Relaxed structures: Zr4CAs4

In Zr4CAs4, every As atom was replaced by P, Sb or Bi. Each began in the structure of Zr4CAs4, and the atoms and the lattice relaxed within its symmetry.

Zr4CP4 (I4/mmm), held on the lattice of Zr4CAs4, relaxed in PBEsol:
{"group": "I4/mmm", "cell": {"a": 4.633, "c": 21.554}, "sites": [["C", "2b", 0, 0, 0.5], ["P", "4d", 0, 0.5, 0.25], ["P", "4e", 0, 0, 0.0745], ["Zr", "4c", 0, 0.5, 0], ["Zr", "4e", 0, 0, 0.1973]]}
